Relaxed surfaces of Ca2MgSi2O7 (P-421m)

Miller indices refer to the conventional cell with roughly a = 7.8 Å, c = 5.0 Å. A slab's termination, or an adsorbate's site, needn't be the most stable one. Unless it was free, the lattice is the bulk crystal's, which may come from another functional.

A (101) slab (12 Ca, 6 Mg, 42 O and 12 Si atoms), relaxed in r2SCAN with the first 26 atoms held:
72
Lattice="7.8175 0 0 0 9.2707 0 0 0 28.8371" pbc="T T F"
Ca 6.502 8.895 11.993
Ca 2.593 7.794 12.642
O 1.108 0.451 12.903
O 2.801 5.099 12.923
O 7.177 4.726 12.962
Si 6.716 3.174 13.065
O 4.549 0.259 13.224
Mg 3.909 2.061 13.368
O 5.351 3.187 13.943
Ca 5.224 5.575 14.056
Si 1.101 1.317 14.249
O 0 2.56 14.151
O 6.375 7.99 14.206
O 2.466 2.107 14.632
Si 5.01 8.78 14.588
O 3.909 7.536 14.686
Ca 1.315 4.521 14.781
O 1.443 6.91 14.894
Mg 0 8.036 15.469
O 0.641 0.567 15.613
Si 2.807 6.922 15.772
O 5.017 0.375 15.934
O 6.71 4.998 15.914
O 3.268 5.37 15.876
Ca 6.502 2.303 16.195
Ca 2.593 1.201 16.844
O 6.683 9.024 7.479
Ca 6.778 6.899 7.783
Si 6.671 0.671 8.765
O 4.724 6.905 8.771
O 7.284 2.15 8.892
O 0.84 6.924 8.85
O 5.194 0.761 9.506
Mg 4.048 8.533 9.595
O 7.575 9.112 9.976
Ca 5.415 2.977 10.062
O 6.278 5.251 10.072
Si 0.947 7.934 10.054
Si 4.908 6.106 10.17
O 2.299 8.814 10.285
O 3.771 4.948 10.395
Ca 1.063 1.807 10.664
O 1.332 4.036 10.922
Mg 0.022 5.392 11.207
O 4.78 7.27 11.322
Si 2.802 4.239 11.54
O 0.601 7.23 11.495
O 3.43 2.727 11.609
O 6.72 2.226 11.779
O 2.811 7.871 17.058
O 7.339 7.37 17.229
O 4.51 2.866 17.342
Si 6.711 5.858 17.297
O 0.871 2.826 17.515
Mg 3.931 4.705 17.63
O 5.241 6.061 17.915
Ca 4.971 8.29 18.174
O 7.68 5.149 18.442
O 6.208 1.283 18.552
Si 0.999 3.991 18.667
Si 4.856 2.163 18.784
O 2.369 4.845 18.765
Ca 1.506 7.12 18.776
O 3.666 0.984 18.861
Mg 0.139 1.563 19.242
O 1.286 0.065 19.331
O 3.375 7.947 19.945
O 4.749 3.173 19.987
Si 2.762 0.155 20.072
O 0.815 3.192 20.066
Ca 2.869 3.198 21.054
O 2.774 1.073 21.358

A (001) slab (12 Ca, 6 Mg, 42 O and 12 Si atoms), relaxed in r2SCAN:
72
Lattice="7.8175 0 0 0 7.8175 0 0 0 29.925" pbc="T T F"
Ca 2.736 1.173 8.04
Ca 5.081 6.645 8.04
O 4.904 0.995 8.755
O 2.914 6.823 8.755
O 0.753 1.386 8.924
O 2.522 3.156 8.924
O 5.295 4.662 8.924
O 7.065 6.431 8.924
O 0 3.909 9.017
Si 1.067 2.842 9.601
Si 6.751 4.976 9.601
Mg 0 0 9.986
Mg 3.909 3.909 9.986
Si 5.011 1.102 10.364
Si 2.807 6.715 10.364
O 3.909 0 10.973
O 6.385 0.653 11.068
O 4.562 2.476 11.068
O 3.256 5.341 11.068
O 1.432 7.165 11.068
O 1.084 2.825 11.22
O 6.734 4.992 11.22
Ca 6.542 2.633 12.423
Ca 1.276 5.185 12.423
Ca 2.571 1.338 12.499
Ca 5.246 6.48 12.499
O 5.029 1.121 13.69
O 2.788 6.697 13.69
O 0.64 1.448 13.876
O 2.461 3.269 13.876
O 5.356 4.549 13.876
O 7.177 6.37 13.876
O 0 3.909 14.062
Si 1.104 2.805 14.637
Si 6.714 5.013 14.637
Mg 0 0 14.963
Mg 3.909 3.909 14.963
Si 5.013 1.104 15.288
Si 2.805 6.714 15.288
O 3.909 0 15.863
O 6.37 0.64 16.049
O 4.549 2.461 16.049
O 3.269 5.356 16.049
O 1.448 7.177 16.049
O 1.121 2.788 16.235
O 6.697 5.029 16.235
Ca 6.48 2.571 17.426
Ca 1.338 5.246 17.426
Ca 2.633 1.276 17.502
Ca 5.185 6.542 17.502
O 4.992 1.084 18.705
O 2.825 6.734 18.705
O 0.653 1.432 18.857
O 2.476 3.256 18.857
O 5.341 4.562 18.857
O 7.165 6.385 18.857
O 0 3.909 18.952
Si 1.102 2.807 19.561
Si 6.715 5.011 19.561
Mg 0 0 19.939
Mg 3.909 3.909 19.939
Si 4.976 1.067 20.324
Si 2.842 6.751 20.324
O 3.909 0 20.908
O 6.431 0.753 21.001
O 4.662 2.522 21.001
O 3.156 5.295 21.001
O 1.386 7.065 21.001
O 0.995 2.914 21.17
O 6.823 4.904 21.17
Ca 6.645 2.736 21.885
Ca 1.173 5.081 21.885

A (100) slab (8 Ca, 4 Mg, 28 O and 8 Si atoms), relaxed in r2SCAN with the first 24 atoms held:
48
Lattice="4.9832 0 0 0 7.8175 0 0 0 31.6784" pbc="T T F"
O 1.09 7.177 12.442
Ca 2.469 5.224 12.57
O 1.258 2.801 12.777
Si 4.64 2.807 12.783
O 3.893 1.443 13.244
Mg 0 0 13.885
O 4.054 3.909 13.885
O 3.893 6.375 14.525
O 1.258 5.017 14.993
Si 4.64 5.01 14.986
Ca 2.469 2.593 15.2
O 1.09 0.641 15.328
O 3.893 4.549 16.351
Ca 2.514 6.502 16.478
Si 0.343 1.101 16.692
O 3.726 1.108 16.686
O 1.09 2.466 17.153
O 0.929 0 17.794
Mg 0 3.909 17.794
O 1.09 5.351 18.434
Si 0.343 6.716 18.895
O 3.726 6.71 18.901
Ca 2.514 1.315 19.109
O 3.893 3.268 19.236
O 0.152 7.792 7.738
Ca 2.072 7.102 8.51
O 0.294 2.589 8.703
Si 4.73 1.091 8.824
O 3.176 1 9.247
Mg 0.056 3.919 9.966
O 0.589 0.429 10.21
O 0.964 5.605 10.284
Si 0.249 6.869 11.068
O 3.664 6.669 11.282
Ca 2.503 1.163 11.412
O 3.928 3.337 11.419
Ca 2.481 5.072 20.266
O 1.055 7.246 20.259
O 1.319 2.76 20.396
Si 4.735 2.961 20.61
O 4.019 1.696 21.394
O 4.394 4.338 21.469
Mg 4.928 0.01 21.712
O 1.808 4.909 22.431
Si 0.254 5 22.855
O 4.69 6.498 22.975
Ca 2.911 3.193 23.168
O 4.831 3.884 23.94

A (001) slab (20 Ca, 10 Mg, 70 O and 20 Si atoms), relaxed in r2SCAN with the first 46 atoms held:
120
Lattice="7.8175 0 0 0 7.8175 0 0 0 39.8914" pbc="T T F"
Si 5.01 1.101 15.306
Si 2.807 6.716 15.306
O 3.909 0 15.891
O 6.375 0.641 16.052
O 4.549 2.466 16.052
O 3.268 5.351 16.052
O 1.443 7.177 16.052
O 1.108 2.801 16.22
O 6.71 5.017 16.22
Ca 6.502 2.593 17.432
Ca 1.315 5.224 17.432
Ca 2.593 1.315 17.476
Ca 5.224 6.502 17.476
O 5.017 1.108 18.688
O 2.801 6.71 18.688
O 0.641 1.443 18.856
O 2.466 3.268 18.856
O 5.351 4.549 18.856
O 7.177 6.375 18.856
O 0 3.909 19.017
Si 1.101 2.807 19.602
Si 6.716 5.01 19.602
Mg 0 0 19.946
Mg 3.909 3.909 19.946
Si 5.01 1.101 20.289
Si 2.807 6.716 20.289
O 3.909 0 20.874
O 6.375 0.641 21.036
O 4.549 2.466 21.036
O 3.268 5.351 21.036
O 1.443 7.177 21.036
O 1.108 2.801 21.203
O 6.71 5.017 21.203
Ca 6.502 2.593 22.415
Ca 1.315 5.224 22.415
Ca 2.593 1.315 22.46
Ca 5.224 6.502 22.46
O 5.017 1.108 23.671
O 2.801 6.71 23.671
O 0.641 1.443 23.839
O 2.466 3.268 23.839
O 5.351 4.549 23.839
O 7.177 6.375 23.839
O 0 3.909 24
Si 1.101 2.807 24.586
Si 6.716 5.01 24.586
Ca 2.735 1.173 8.038
Ca 5.082 6.644 8.038
O 4.903 0.995 8.752
O 2.914 6.823 8.752
O 0.753 1.386 8.922
O 2.522 3.156 8.922
O 5.295 4.661 8.922
O 7.065 6.431 8.922
O 0 3.909 9.016
Si 1.067 2.842 9.6
Si 6.751 4.976 9.6
Mg 0 0 9.985
Mg 3.909 3.909 9.985
Si 5.011 1.102 10.36
Si 2.807 6.715 10.36
O 3.909 0 10.97
O 6.384 0.653 11.066
O 4.562 2.476 11.066
O 3.256 5.342 11.066
O 1.433 7.165 11.066
O 1.084 2.825 11.219
O 6.733 4.993 11.219
Ca 6.538 2.629 12.419
Ca 1.279 5.188 12.419
Ca 2.578 1.331 12.504
Ca 5.24 6.487 12.504
O 5.021 1.113 13.705
O 2.796 6.705 13.705
O 0.64 1.446 13.871
O 2.463 3.268 13.871
O 5.354 4.549 13.871
O 7.177 6.372 13.871
O 0 3.909 14.039
Si 1.101 2.808 14.622
Si 6.717 5.01 14.622
Mg 0 0 14.96
Mg 3.909 3.909 14.96
Mg 0 0 24.931
Mg 3.909 3.909 24.931
Si 5.01 1.101 25.27
Si 2.808 6.717 25.27
O 3.909 0 25.852
O 6.372 0.64 26.021
O 4.549 2.463 26.021
O 3.268 5.354 26.021
O 1.446 7.177 26.021
O 1.113 2.796 26.187
O 6.705 5.021 26.187
Ca 6.487 2.578 27.388
Ca 1.331 5.24 27.388
Ca 2.629 1.279 27.472
Ca 5.188 6.538 27.472
O 4.993 1.084 28.673
O 2.825 6.733 28.673
O 0.653 1.433 28.826
O 2.476 3.256 28.826
O 5.342 4.562 28.826
O 7.165 6.384 28.826
O 0 3.909 28.921
Si 1.102 2.807 29.531
Si 6.715 5.011 29.531
Mg 0 0 29.906
Mg 3.909 3.909 29.906
Si 4.976 1.067 30.291
Si 2.842 6.751 30.291
O 3.909 0 30.875
O 6.431 0.753 30.969
O 4.661 2.522 30.969
O 3.156 5.295 30.969
O 1.386 7.065 30.969
O 0.995 2.914 31.14
O 6.823 4.903 31.14
Ca 6.644 2.735 31.854
Ca 1.173 5.082 31.854
